Relaxed structures from a DFT study of an O vacancy near the interface of amorphous Al2O3 on amorphous In3GaZn2O8

They can include metastable forms and reference structures, such as a clean host or a free molecule. Learned potentials proposed many of the starting structures, and made any amorphous part.

A periodic cell (Al104Ga20In60O315Zn40), relaxed in HSE06:
539
Lattice="11 11 0 -11 11 0 0 0 26.1985" pbc="T T T"
O -3.471 9.453 0.25
O 0.327 10.053 0.2
O 0.323 21.051 0.206
O 7.529 9.461 0.251
In -2.747 3.506 0.391
In -2.755 14.514 0.389
O -5.462 7.175 0.624
O 5.534 7.179 0.618
In 2.58 14.758 0.649
In 2.585 3.756 0.658
Zn -4.088 11.215 0.799
Zn 6.903 11.219 0.798
Zn -7.417 11.346 0.768
Zn 3.594 11.341 0.767
O -1.759 5.159 1.026
Ga -5.255 5.292 1.047
O -1.762 16.164 1.027
Ga -5.256 16.297 1.048
In 3.465 7.465 1.094
O 1.31 7.702 1.134
In -1.625 9.081 1.087
O -5.011 14.185 1.143
O 5.988 14.193 1.141
In 3.468 18.462 1.089
O 1.312 18.7 1.133
In -1.628 20.082 1.087
O 3.874 5.221 1.419
In 0.101 6 1.417
O 3.871 16.221 1.416
In 0.1 16.999 1.409
Zn 0.067 2.415 1.611
Zn 0.057 13.416 1.598
O -1.805 2.253 1.717
O -7.729 9.677 1.744
O 3.27 9.673 1.744
O -1.814 13.26 1.714
Zn -9.666 9.698 1.945
Zn 1.332 9.707 1.943
O -7.69 13.038 1.92
O 3.301 13.039 1.914
O 1.058 3.975 2.273
O 1.043 14.986 2.262
O -1.527 7.479 2.412
O -5.125 11.125 2.445
O 5.854 11.131 2.438
O -1.544 18.483 2.417
O -2.13 10.487 2.592
O 8.866 10.492 2.59
O -10.114 11.795 2.574
O 0.861 11.797 2.567
Zn -2.526 5.715 2.728
Zn -2.529 16.716 2.727
O -4.468 5.668 2.761
In -5.632 13.126 2.79
In 5.36 13.133 2.78
O -4.471 16.665 2.764
O -7.078 7.276 3.143
O 3.922 7.27 3.146
Zn 4.154 5.181 3.421
Zn 4.148 16.189 3.42
Zn -2.113 2.708 3.549
Ga -0.661 11.082 3.512
Ga 10.345 11.091 3.488
Ga -8.631 12.537 3.481
Ga 2.349 12.533 3.464
Zn -2.104 13.706 3.548
O 0.592 6.497 3.61
O 0.268 9.437 3.637
In 4.275 9.441 3.575
In -6.718 9.455 3.568
O 0.58 17.508 3.614
O 0.257 20.439 3.631
O -1.542 4.491 4.027
O -3.825 12.966 3.964
O 7.168 12.962 3.951
O -1.551 15.496 4.036
Ga -0.776 7.725 4.119
Ga -0.792 18.733 4.121
O -4.853 8.942 4.216
O 6.154 8.931 4.183
In -3.719 10.701 4.17
In 7.271 10.703 4.163
O -6.245 14.514 4.196
O 4.741 14.515 4.188
In 0.674 4.435 4.316
Zn 2.334 7.101 4.3
O 3.508 11.334 4.288
O -7.422 11.372 4.291
In 0.66 15.445 4.309
Zn 2.33 18.111 4.292
O -0.953 1.467 4.615
In -4.542 6.913 4.592
In 6.454 6.912 4.595
O -0.969 12.463 4.632
O 2.698 5.272 4.841
O 2.679 16.275 4.829
O 1.799 2.583 4.887
O 1.776 13.584 4.866
O -2.436 7.142 5.01
O -2.446 18.145 5.028
O -8.045 8.72 5.217
O 2.976 8.686 5.243
Zn 1.219 9.481 5.379
Zn 1.19 20.491 5.383
O -2.164 10.163 5.617
O 8.807 10.173 5.634
In -4.651 13.907 5.631
In 6.324 13.881 5.623
O -4.126 4.998 5.686
O -4.122 16.009 5.707
O -0.129 8.094 5.895
O -0.156 19.11 5.897
O -4.586 11.523 6.031
Zn 4.319 11.501 6.04
O 6.335 11.486 5.983
In -2.018 4.979 6.06
Zn -6.619 11.538 6.05
In -2.017 15.999 6.072
In 3.159 3.887 6.218
In 3.139 14.875 6.193
O 0.133 4.865 6.284
O -5.821 6.953 6.264
O 5.231 6.974 6.306
O 0.125 15.868 6.293
Zn 1.199 1.61 6.535
In -1.876 12.04 6.508
In 9.2 12.045 6.501
Zn 1.173 12.577 6.487
O -6.433 13.417 6.636
O 4.523 13.385 6.601
O -2.867 2.941 6.742
O -2.864 13.971 6.802
In -2.088 8.406 6.858
O -9.847 10.676 6.857
O 1.215 10.65 6.864
In -2.108 19.418 6.873
Zn 0.402 6.578 7.07
In -7.081 8.295 7.101
In 3.917 8.252 7.148
Zn 0.398 17.591 7.062
Zn -5.139 5.477 7.303
Zn -5.102 16.494 7.351
O -0.372 2.079 7.484
O -0.387 12.996 7.47
O -1.634 6.408 7.64
O -6.652 10.322 7.603
O 4.324 10.29 7.603
O 2.134 13.822 7.723
O -1.631 17.428 7.663
O 2.168 2.841 7.756
O 1.812 18.786 7.837
O 1.831 7.755 7.883
O -3.812 8.758 7.969
In -4.528 10.785 8.042
In 6.464 10.778 7.988
O 4.207 4.746 8.111
O 7.231 8.779 8.08
O 4.184 15.708 8.079
Ga 0.95 9.459 8.207
Ga 0.952 20.483 8.21
O 8.394 11.571 8.414
O -2.608 11.576 8.472
O -0.787 9.092 8.747
In 4.01 13.546 8.693
In -6.956 13.577 8.724
In 7.802 13.777 8.841
O -0.79 20.145 8.788
O -4.162 4.838 8.916
O 5.972 12.751 8.887
In -3.195 13.816 8.904
O -5.014 12.741 8.975
O -4.148 15.852 8.977
In 0.395 3.02 9.114
In 0.376 13.982 9.052
O -6.629 8.063 9.205
Zn -2.35 5.608 9.254
O 4.428 8.057 9.27
Zn -2.347 16.638 9.283
O -1.558 3.847 9.708
Zn 2.283 7.53 9.848
O -9.141 9.671 9.809
O 1.829 9.666 9.829
In 3.95 10.118 9.819
O -1.493 14.888 9.759
Zn 2.343 18.548 9.777
In -4.446 8.153 9.852
In -7.014 10.132 9.862
In 6.606 8.266 10.011
O -7.689 12.095 10.002
O 3.279 12.081 9.993
In 4.88 16.188 10.042
In 4.829 5.274 10.085
O -4.907 10.171 10.192
O 6.04 10.31 10.153
In 9.306 11.099 10.212
O -0.081 1.309 10.318
Ga -0.848 8.083 10.331
In -1.772 11.176 10.312
Ga -0.815 19.065 10.338
O 1.811 3.795 10.394
O -2.494 7.22 10.402
O -0.118 12.353 10.376
O 1.781 14.677 10.385
O -2.467 18.215 10.476
O 0.579 17.932 10.583
O 0.533 6.955 10.661
Zn -9.437 11.443 10.669
Zn 1.521 11.447 10.67
O -6.382 14.316 10.735
O 4.611 14.258 10.708
Zn 5.981 12.553 10.886
O 7.983 12.679 10.886
O -3.002 12.811 10.948
Zn -5.021 12.749 10.981
O 3.232 17.3 11.01
O 3.231 6.37 11.093
O -5.007 6.547 11.126
O 6.029 6.566 11.222
O -1.164 9.544 11.527
O -1.079 20.504 11.534
Ga -8.025 13.822 11.566
Ga 3.01 13.763 11.574
In 1.45 16.296 11.674
In -1.819 3.043 11.854
In 1.423 5.362 11.866
In -1.653 14.103 11.911
O -7.35 9.506 12.012
O 3.673 9.545 12.031
Zn -3.167 6.456 12.143
Zn -3.14 17.4 12.229
In -6.557 7.471 12.308
In 4.548 7.554 12.326
O 2.113 12.316 12.329
O -8.905 12.358 12.315
O -0.195 4.084 12.406
O -3.111 4.586 12.579
O 6.314 8.833 12.551
O -0.164 15.389 12.619
O -4.837 8.547 12.747
O -5.707 12.202 12.674
O 5.266 12.331 12.684
O -3.039 15.54 12.654
O 2.878 4.14 12.844
Zn -5.562 10.321 12.801
Zn 5.277 10.458 12.836
O 2.819 15.132 12.821
O -1.012 1.525 13.277
Ga -1.105 8.969 13.313
O -0.951 12.507 13.274
Ga -1.106 19.933 13.338
O -2.353 7.618 13.508
O -2.547 18.729 13.536
Ga 0.805 1.463 13.572
In -8.646 9.373 13.647
Ga 0.862 12.405 13.63
In 2.413 9.385 13.68
O 0.583 8.345 13.75
O 0.509 19.223 13.839
O 0.891 5.668 14.048
O 3.46 7.531 14.006
Al 7.325 9.08 14.006
O 3.338 18.516 14.015
Al -0.075 4.236 14.14
Ga -5.14 12.957 14.221
Ga 5.797 13.183 14.192
O -5.363 14.803 14.212
O 5.597 15.008 14.228
Al -3.527 4.279 14.264
Al -3.548 15.123 14.29
Zn 3.835 4.46 14.379
O 8.867 10.052 14.405
O 7.614 13.478 14.433
Al 0.058 15.229 14.351
Zn 3.718 15.548 14.385
O -9.83 10.894 14.49
O -3.335 13.341 14.459
In -3.926 8.529 14.608
O 1.302 10.899 14.571
O 0.917 2.897 14.713
O 6.205 10.286 14.681
O -4.681 10.49 14.675
O -1.588 9.96 14.822
O 0.937 13.791 14.796
O 1.163 16.484 14.831
O -1.604 4.534 14.984
Al 0.707 7.076 14.994
In 9.053 12.129 15.13
O -1.538 15.335 15.119
In -1.853 12.097 15.215
Al 0.635 18.118 15.248
O -3.769 5.73 15.361
O -3.739 16.535 15.407
O 3.042 9.359 15.732
O -7.96 9.464 15.673
O 4.043 5.751 15.901
Al -2.076 5.976 15.95
O -0.839 7.263 15.879
Al 3.684 7.626 15.859
Al -7.411 7.7 15.892
O -5.432 7.692 15.936
O 5.175 12.581 15.875
O 3.94 16.825 15.903
O -0.983 18.118 15.926
O 5.632 7.655 15.957
O -5.775 12.565 15.959
Al -2.076 16.778 15.995
O 1.924 6.885 16.22
Al -9.268 10.546 16.206
Al 6.049 11.048 16.239
O 2.985 3.523 16.282
Al -1.282 8.977 16.313
Al 1.799 10.495 16.28
Al -4.863 11.065 16.31
O 2.941 14.55 16.284
Al -5.322 5.86 16.372
Al 5.769 5.861 16.391
Al 1.184 2.649 16.471
Al 2.18 16.259 16.545
O 1.883 18.139 16.466
O -0.682 2.079 16.616
O -2.973 8.479 16.614
Al 1.219 13.606 16.576
Al 2.372 5.194 16.689
O 7.733 11.439 16.719
O -0.631 12.978 16.735
O -3.178 11.375 16.795
O -8.984 12.149 16.839
O 0.254 9.709 16.945
O 2.081 12.108 16.875
Al 4.461 13.887 16.943
In -1.777 19.957 16.936
O 0.617 4.305 17.042
Al -6.484 13.876 16.963
O 0.285 20.783 16.957
O 0.537 15.243 17.116
O 5.679 15.188 17.186
O -5.312 15.192 17.268
Al -1.271 3.568 17.394
O -5.523 9.858 17.398
O 5.427 9.873 17.393
Al -1.246 14.511 17.421
O -2.147 5.154 17.515
Al -4.524 8.268 17.492
Al 6.426 8.282 17.45
O -2.137 16.092 17.619
O -3.003 13.842 17.838
O 7.986 13.897 17.817
O -4.427 6.403 17.949
O 3.846 7.746 17.889
O -7.111 7.799 17.885
O -4.345 17.433 17.938
Al -3.791 4.478 18.084
Al -3.772 15.411 18.135
O 2.545 10.239 18.235
O -8.409 10.307 18.259
Al 7.858 12.237 18.305
O 2.459 16.317 18.343
O 2.513 5.3 18.446
Al -6.924 9.445 18.371
Al 4.043 9.402 18.367
Al -3.108 12.192 18.355
O 4.187 13.032 18.442
O -6.82 13.042 18.458
Al 0.794 9.611 18.684
Al 2.532 12.118 18.711
Al -8.462 12.154 18.688
Al 0.848 20.647 18.654
O 1.387 2.558 18.804
O 1.399 13.54 18.779
Al 2.649 17.973 18.843
Al 2.675 6.958 18.949
Al 1.072 15.369 19.034
Al 1.065 4.369 19.061
O -0.844 3.484 19.177
O 1.289 7.989 19.161
O -4.231 8.545 19.247
O 6.741 8.559 19.219
O -4.567 11.607 19.177
O 6.439 11.616 19.16
O -0.84 14.462 19.222
O 1.294 19.033 19.195
O -0.9 20.099 19.234
O -0.885 9.086 19.282
O 9.285 11.887 19.311
O -0.005 5.746 19.443
O -1.703 11.87 19.381
Al -0.148 1.849 19.542
Al -0.14 12.836 19.549
O 0.012 16.755 19.458
O -10.292 11.189 19.596
O 0.744 11.188 19.582
Al -3.834 6.814 19.68
Al -3.828 17.83 19.667
O -3.553 4.763 19.847
Al -1.615 5.042 19.944
Al -0.377 7.432 19.905
O -3.558 15.756 19.879
Al -1.607 16.046 19.913
Al -0.359 18.44 19.908
O -2.12 6.811 20.019
Al -5.954 12.57 19.976
Al 5.051 12.568 19.959
O -2.113 17.829 19.984
O 4.486 9.389 20.149
O -6.505 9.405 20.154
Al 9.469 10.385 20.249
Al -4.66 10.006 20.298
Al 6.341 10.02 20.279
Al -1.549 10.348 20.276
O -7.686 11.924 20.407
O 3.331 11.897 20.391
O 3.393 6.795 20.549
O 3.391 17.79 20.468
O 1.803 4.321 20.894
O -5.109 6.416 20.871
O 5.897 6.424 20.865
O 1.827 15.296 20.852
O 7.948 10.216 21.037
O -5.129 13.863 20.975
O 5.873 13.865 20.962
O -3.065 10.21 21.069
O 0.399 1.911 21.282
Al -6.234 7.789 21.254
Al 4.787 7.795 21.288
O 0.426 12.901 21.28
Al -4.897 15.668 21.318
Al 6.089 15.667 21.316
O -5.467 11.401 21.395
O 5.543 11.4 21.382
Al -7.242 10.529 21.477
Al 3.76 10.51 21.481
Al -10.087 11.197 21.474
Al 0.913 11.188 21.481
O -1.211 4.645 21.625
Al 2.901 5.51 21.641
O 0.109 7.434 21.618
O -8.947 9.847 21.568
O 2.049 9.836 21.561
O -1.228 15.675 21.616
Al 2.901 16.516 21.573
O 0.078 18.467 21.627
O 10.369 10.41 21.743
O -0.628 10.406 21.756
O -4.892 8.813 21.96
O 6.127 8.826 21.953
Al 1.337 3.108 22.082
Al 1.35 14.115 22.066
O 4.32 4.596 22.22
O 4.315 15.607 22.196
Al -4.531 12.709 22.304
Al 6.468 12.718 22.294
Al 1.659 8.159 22.388
Al 1.654 19.158 22.372
Al 0.065 5.762 22.513
Al 0.047 16.772 22.495
O -7.428 8.228 22.568
O 3.586 8.27 22.584
Al 7.522 9.598 22.632
Al -3.5 9.581 22.653
O -2.871 13.303 22.691
O 8.13 13.304 22.689
O 1.825 17.299 22.735
O -3.863 4.863 22.828
O 1.84 6.31 22.799
O -3.863 15.865 22.837
Al -2.22 4.108 22.979
O -8.279 13.423 23.016
O 2.727 13.437 23.011
Al -2.22 15.11 22.97
O 0.596 4.054 23.325
O -7.061 10.918 23.294
O 3.948 10.935 23.287
O 0.585 15.053 23.302
Al -0.61 9.984 23.442
O -10.026 11.42 23.438
O 0.988 11.42 23.442
Al -0.599 20.988 23.433
O -2.082 8.897 23.472
Al -6.894 14.407 23.518
Al 4.106 14.43 23.509
O -2.076 19.904 23.464
O -4.01 11.087 23.565
O 7.001 11.096 23.557
O -5.453 13.39 23.694
O 5.548 13.407 23.683
O -1.232 5.891 23.757
O -1.226 16.895 23.763
O 0.691 8.799 23.859
Al -8.392 11.861 23.878
Al 2.618 11.878 23.879
O 0.697 19.799 23.857
O -6.05 6.419 24.13
O 4.96 6.443 24.108
Al -4.497 5.757 24.239
Al -6.908 7.892 24.199
Al 4.095 7.91 24.212
Al 8.497 12.493 24.248
Al -4.495 16.766 24.242
Al -5.627 10.799 24.336
Al 5.38 10.809 24.331
Al -2.491 12.506 24.253
Al -1.806 7.378 24.415
Al -1.803 18.385 24.411
O -1.69 3.361 24.597
O -1.208 11.315 24.561
O 9.788 11.311 24.561
O -1.692 14.363 24.593
O -3.499 7.112 24.837
O -5.663 9.092 24.799
O 5.339 9.107 24.806
O -3.495 18.121 24.838
Al 0.049 14.826 24.942
Al 0.047 3.82 24.959
O 2.773 8.051 25.348
Al 0.502 11.588 25.343
O -7.016 14.383 25.304
O 3.984 14.395 25.297
O 2.773 19.043 25.342
Al 0.492 0.585 25.35
O -4.422 4.615 25.589
Al 0.969 8.4 25.62
O -8.688 11.608 25.552
O 2.322 11.619 25.553
O -3.568 12.785 25.647
O 7.431 12.787 25.647
Al -5.343 13.571 25.595
Al 5.661 13.589 25.586
O -4.425 15.629 25.597
Al 0.97 19.399 25.618
O 0.408 2.301 25.849
O -0.793 7.773 25.794
Al -4.504 8.208 25.811
Al 6.498 8.215 25.812
O -5.838 11.748 25.827
O 5.163 11.762 25.818
O 0.41 13.307 25.838
O -0.792 18.776 25.795
O 1 4.908 25.975
O 1.001 15.913 25.96
